Relaxed structures: Fm-3m Pt(111) on Pm-3m HoMg(100)

15 cells of Pt(111) on 7 of HoMg(100), with [01-1] along [012]; the film is strained by +1.2% and −2.6% in the plane and +1.1% along its normal. The learned potential PET-MAD placed the film on the substrate, for up to three pairs of terminations. DFT then relaxed up to 6 Å on each side of the interface, with the rest of the substrate held and the rest of the film rigid, and the same atoms of each slab alone.

The interface (Ho28Mg28Pt90), relaxed in r2SCAN+rVV10:
146
Lattice="3.7637 7.5273 0 -11.291 3.7637 0 0 0 40.96" pbc="T T F"
Mg -5.646 1.882 6.788
Mg -1.882 1.882 6.788
Mg -9.409 5.645 6.788
Mg -5.646 5.645 6.788
Mg -1.882 5.645 6.788
Mg 1.882 5.645 6.788
Mg -5.646 9.409 6.788
Ho -7.529 3.763 8.762
Ho -3.766 3.763 8.762
Ho -0.002 3.763 8.762
Ho -7.529 7.527 8.762
Ho -3.766 7.527 8.762
Ho -0.002 7.527 8.762
Ho 3.762 7.527 8.762
Mg -5.644 1.881 10.689
Mg -1.88 1.881 10.689
Mg -9.408 5.645 10.689
Mg -5.644 5.645 10.689
Mg -1.88 5.645 10.689
Mg 1.883 5.645 10.689
Mg -5.644 9.409 10.689
Ho 0 0 12.581
Ho -7.527 3.764 12.581
Ho -3.764 3.764 12.581
Ho 0 3.764 12.581
Ho -7.527 7.527 12.581
Ho -3.764 7.527 12.581
Ho 0 7.527 12.581
Mg -5.646 1.882 14.463
Mg -1.882 1.882 14.463
Mg -9.409 5.646 14.463
Mg -5.645 5.646 14.463
Mg -1.882 5.646 14.463
Mg 1.882 5.645 14.463
Mg -5.646 9.409 14.463
Ho 0.003 0.007 16.338
Ho -7.542 3.771 16.32
Ho -3.763 3.759 16.349
Ho -7.5 7.528 16.305
Ho -3.736 7.513 16.332
Ho -0.03 3.786 16.351
Ho -0.016 7.51 16.368
Mg -9.397 5.699 18.139
Mg -1.873 1.894 18.231
Mg -5.648 5.649 18.166
Mg 1.931 5.625 18.156
Mg -5.633 9.403 18.168
Mg -1.917 9.419 18.181
Mg -1.953 5.572 18.477
Ho 0.018 7.464 20.227
Ho -11.21 3.841 20.272
Ho -7.515 3.888 20.31
Ho -3.852 3.65 20.436
Ho 0.062 3.754 20.431
Ho -7.576 7.55 20.428
Ho -3.859 7.464 20.376
Pt -1.934 5.625 21.191
Pt -1.774 1.299 22.068
Pt -10.281 5.333 22.34
Pt -8.896 3.022 22.387
Pt -4.691 5.755 22.416
Pt -5.991 3.313 22.483
Pt -7.516 5.576 22.508
Pt 0.653 6.238 22.525
Pt -0.753 8.621 22.49
Pt -7.857 10.136 22.538
Pt -9.172 7.787 22.575
Pt -6.137 8.039 22.576
Pt -3.439 8.393 22.77
Pt -0.618 3.745 22.943
Pt -3.244 3.527 22.959
Pt -0.322 0.65 24.73
Pt -8.873 4.668 24.83
Pt 0.71 7.938 24.786
Pt -6.072 4.933 24.875
Pt 2.179 5.659 24.937
Pt -7.59 7.172 24.916
Pt -4.812 7.419 24.95
Pt -2.032 7.682 24.917
Pt -6.346 9.683 24.912
Pt -7.357 2.463 24.978
Pt -4.636 2.63 25.049
Pt 0.942 3.13 25.03
Pt -3.281 5.238 24.955
Pt -0.563 5.464 24.961
Pt -1.854 2.826 25.124
Pt 2.143 7.299 27.149
Pt -10.165 3.78 27.17
Pt -7.415 4.037 27.222
Pt -4.648 4.285 27.238
Pt -8.893 6.271 27.225
Pt -6.146 6.528 27.21
Pt -3.382 6.785 27.232
Pt -0.617 7.042 27.202
Pt -7.653 8.792 27.235
Pt -4.916 9.046 27.231
Pt -3.166 1.984 27.285
Pt -0.369 2.236 27.269
Pt -1.87 4.534 27.258
Pt 0.893 4.78 27.261
Pt -2.171 9.287 27.267
Pt -1.711 1.367 29.497
Pt -8.736 3.123 29.497
Pt -5.976 3.374 29.497
Pt -3.216 3.625 29.497
Pt -0.456 3.876 29.497
Pt -10.242 5.382 29.497
Pt -7.481 5.633 29.497
Pt -4.721 5.883 29.497
Pt -1.961 6.134 29.497
Pt 0.799 6.385 29.497
Pt -8.987 7.891 29.497
Pt -6.227 8.142 29.497
Pt -3.467 8.393 29.497
Pt -0.707 8.643 29.497
Pt -7.732 10.4 29.497
Pt -0.281 0.697 31.77
Pt -7.307 2.453 31.77
Pt -4.547 2.704 31.77
Pt -1.786 2.955 31.77
Pt 0.974 3.206 31.77
Pt -8.812 4.712 31.77
Pt -6.052 4.963 31.77
Pt -3.292 5.213 31.77
Pt -0.532 5.464 31.77
Pt 2.228 5.715 31.77
Pt -7.557 7.221 31.77
Pt -4.797 7.472 31.77
Pt -2.037 7.723 31.77
Pt 0.723 7.973 31.77
Pt -6.303 9.73 31.77
Pt -3.122 2.036 34.082
Pt -0.362 2.287 34.082
Pt -10.148 3.792 34.082
Pt -7.388 4.043 34.082
Pt -4.627 4.294 34.082
Pt -1.867 4.545 34.082
Pt 0.893 4.796 34.082
Pt -8.893 6.301 34.082
Pt -6.133 6.552 34.082
Pt -3.373 6.803 34.082
Pt -0.613 7.054 34.082
Pt 2.147 7.305 34.082
Pt -7.638 8.81 34.082
Pt -4.878 9.061 34.082
Pt -2.118 9.312 34.082

The strained slab of Fm-3m Pt(111) alone (Pt90), relaxed in r2SCAN+rVV10:
90
Lattice="3.7637 7.5273 0 -11.291 3.7637 0 0 0 25.6" pbc="T T F"
Pt -1.711 1.349 7.111
Pt -8.736 3.105 7.11
Pt -5.976 3.356 7.11
Pt -3.216 3.607 7.111
Pt -0.456 3.858 7.111
Pt -10.241 5.363 7.111
Pt -7.482 5.614 7.111
Pt -4.722 5.865 7.111
Pt -1.961 6.116 7.111
Pt 0.799 6.367 7.111
Pt -8.987 7.872 7.111
Pt -6.227 8.123 7.11
Pt -3.467 8.375 7.111
Pt -0.707 8.625 7.111
Pt -7.733 10.381 7.111
Pt -0.276 0.673 9.416
Pt -4.542 2.681 9.415
Pt -1.782 2.932 9.416
Pt 0.979 3.183 9.416
Pt -8.807 4.688 9.416
Pt -6.047 4.939 9.416
Pt -3.287 5.19 9.416
Pt -0.527 5.441 9.416
Pt 2.233 5.691 9.416
Pt -7.552 7.197 9.416
Pt -4.792 7.448 9.415
Pt -2.032 7.699 9.416
Pt 0.728 7.95 9.415
Pt -6.298 9.706 9.416
Pt -3.538 9.957 9.416
Pt -3.107 2.013 11.676
Pt -0.347 2.264 11.676
Pt -10.132 3.77 11.676
Pt -7.372 4.021 11.676
Pt -4.612 4.272 11.676
Pt -1.852 4.523 11.676
Pt 0.908 4.774 11.676
Pt -8.878 6.279 11.676
Pt -6.118 6.53 11.676
Pt -3.358 6.781 11.676
Pt -0.598 7.032 11.676
Pt 2.162 7.283 11.676
Pt -7.623 8.788 11.676
Pt -4.863 9.039 11.676
Pt -2.103 9.29 11.676
Pt -1.696 1.352 13.937
Pt -8.722 3.109 13.937
Pt -5.962 3.36 13.937
Pt -3.202 3.611 13.937
Pt -0.442 3.861 13.937
Pt -10.227 5.367 13.937
Pt -7.468 5.618 13.937
Pt -4.707 5.869 13.937
Pt -1.947 6.12 13.937
Pt 0.813 6.371 13.937
Pt -8.973 7.876 13.937
Pt -6.213 8.127 13.937
Pt -3.453 8.378 13.937
Pt -0.693 8.629 13.937
Pt -7.718 10.385 13.937
Pt -0.267 0.682 16.21
Pt -7.293 2.439 16.21
Pt -4.533 2.69 16.21
Pt -1.772 2.941 16.21
Pt 0.988 3.192 16.21
Pt -8.798 4.697 16.21
Pt -6.038 4.948 16.21
Pt -3.278 5.199 16.21
Pt -0.518 5.45 16.21
Pt 2.242 5.701 16.21
Pt -7.543 7.206 16.21
Pt -4.784 7.457 16.21
Pt -2.023 7.708 16.21
Pt 0.737 7.959 16.21
Pt -6.289 9.715 16.21
Pt -3.108 2.021 18.522
Pt -0.348 2.272 18.522
Pt -10.133 3.777 18.522
Pt -7.373 4.028 18.522
Pt -4.613 4.279 18.522
Pt -1.853 4.53 18.522
Pt 0.907 4.781 18.522
Pt -8.879 6.287 18.522
Pt -6.119 6.537 18.522
Pt -3.359 6.788 18.522
Pt -0.599 7.039 18.522
Pt 2.161 7.29 18.522
Pt -7.624 8.796 18.522
Pt -4.864 9.047 18.522
Pt -2.104 9.297 18.522

The interface (Ho28Mg28Pt90), relaxed in r2SCAN+rVV10:
146
Lattice="3.7637 7.5273 0 -11.291 3.7637 0 0 0 40.32" pbc="T T F"
Ho -0.003 0.002 6.724
Ho -7.53 3.766 6.724
Ho -3.767 3.766 6.724
Ho -0.003 3.766 6.724
Ho -7.53 7.53 6.724
Ho -3.767 7.53 6.724
Ho -0.003 7.53 6.724
Mg -5.646 1.885 8.579
Mg -1.883 1.885 8.579
Mg -9.41 5.649 8.579
Mg -5.646 5.649 8.579
Mg -1.883 5.649 8.579
Mg 1.881 5.649 8.579
Mg -5.646 9.412 8.579
Ho -0.005 0.002 10.496
Ho -7.533 3.766 10.496
Ho -3.769 3.766 10.496
Ho -0.005 3.766 10.496
Ho -7.533 7.529 10.496
Ho -3.769 7.529 10.496
Ho -0.005 7.529 10.496
Mg -5.646 1.882 12.415
Mg -1.882 1.882 12.415
Mg -9.409 5.646 12.415
Mg -5.645 5.646 12.415
Mg -1.882 5.646 12.415
Mg 1.882 5.645 12.415
Mg -5.646 9.409 12.415
Ho 0 0 14.297
Ho -7.527 3.764 14.297
Ho -3.764 3.764 14.297
Ho 0 3.764 14.297
Ho -7.527 7.527 14.297
Ho -3.764 7.527 14.297
Ho 0 7.527 14.297
Mg -9.405 5.644 15.978
Mg 1.851 5.764 16.224
Mg -5.608 9.296 16.225
Mg -2.052 1.742 16.3
Mg -5.473 5.789 16.301
Mg -1.927 5.914 16.534
Mg -1.82 9.146 16.547
Ho 0.071 3.696 17.609
Ho -7.584 3.837 17.618
Ho -0.019 0.016 18.11
Ho -7.501 7.519 18.112
Ho -3.747 3.782 18.291
Ho -4.018 7.026 19.686
Ho 0.308 8.067 19.728
Mg -1.358 5.297 19.949
Mg 1.777 5.315 19.942
Mg -5.527 9.755 19.936
Mg -6.124 2.272 19.954
Mg -1.05 2.387 20.142
Mg -6.431 5.188 20.14
Mg -9.396 5.61 20.084
Pt 3.459 7.209 20.727
Pt -7.192 7.874 20.724
Pt -3.755 3.839 20.945
Pt 0.247 6.419 21.922
Pt -3.962 8.681 21.883
Pt -2.543 6.335 21.981
Pt -1.154 8.8 21.994
Pt -2.247 1.371 22.142
Pt -5.198 6.2 22.125
Pt -9.243 3.347 22.224
Pt -6.387 3.572 22.189
Pt -1.104 4.002 22.19
Pt 1.765 4.194 22.22
Pt 0.465 1.791 22.27
Pt -7.967 5.786 22.269
Pt -3.781 5.386 24.342
Pt 1.731 5.9 24.303
Pt -5.281 7.734 24.333
Pt -2.552 7.917 24.329
Pt -6.848 9.903 24.277
Pt -0.819 0.797 24.443
Pt -7.798 2.654 24.409
Pt -4.991 2.894 24.379
Pt -2.33 3.096 24.39
Pt -1.049 5.66 24.407
Pt -7.99 7.463 24.408
Pt 0.184 8.112 24.402
Pt 0.44 3.392 24.483
Pt -9.301 4.911 24.512
Pt -6.496 5.169 24.48
Pt -8.113 9.034 26.643
Pt -3.62 2.219 26.678
Pt -0.857 2.472 26.712
Pt -10.64 3.981 26.695
Pt -7.859 4.245 26.729
Pt -5.097 4.491 26.697
Pt -2.372 4.727 26.662
Pt 0.4 5.002 26.701
Pt -9.37 6.522 26.716
Pt -6.6 6.779 26.685
Pt -3.858 7.006 26.67
Pt -1.125 7.243 26.686
Pt 1.638 7.481 26.678
Pt -5.366 9.266 26.655
Pt -2.611 9.499 26.667
Pt -2.191 1.583 28.953
Pt 0.569 1.833 28.953
Pt -9.217 3.339 28.953
Pt -6.457 3.59 28.953
Pt -3.697 3.841 28.953
Pt -0.937 4.092 28.953
Pt 1.823 4.343 28.953
Pt -7.962 5.848 28.953
Pt -5.202 6.099 28.953
Pt -2.442 6.35 28.953
Pt 0.318 6.601 28.953
Pt 3.078 6.852 28.953
Pt -6.708 8.357 28.953
Pt -3.948 8.608 28.953
Pt -1.188 8.859 28.953
Pt -0.762 0.912 31.226
Pt -7.787 2.669 31.226
Pt -5.027 2.92 31.226
Pt -2.267 3.171 31.226
Pt 0.493 3.422 31.226
Pt -9.293 4.927 31.226
Pt -6.533 5.178 31.226
Pt -3.773 5.429 31.226
Pt -1.013 5.68 31.226
Pt 1.747 5.931 31.226
Pt -8.038 7.436 31.226
Pt -5.278 7.687 31.226
Pt -2.518 7.938 31.226
Pt 0.242 8.189 31.226
Pt -6.784 9.945 31.226
Pt -3.603 2.251 33.538
Pt -0.843 2.502 33.538
Pt -10.628 4.008 33.538
Pt -7.868 4.258 33.538
Pt -5.108 4.509 33.538
Pt -2.348 4.76 33.538
Pt 0.412 5.011 33.538
Pt -9.374 6.517 33.538
Pt -6.614 6.768 33.538
Pt -3.854 7.019 33.538
Pt -1.094 7.269 33.538
Pt 1.666 7.52 33.538
Pt -8.119 9.026 33.538
Pt -5.359 9.277 33.538
Pt -2.599 9.528 33.538
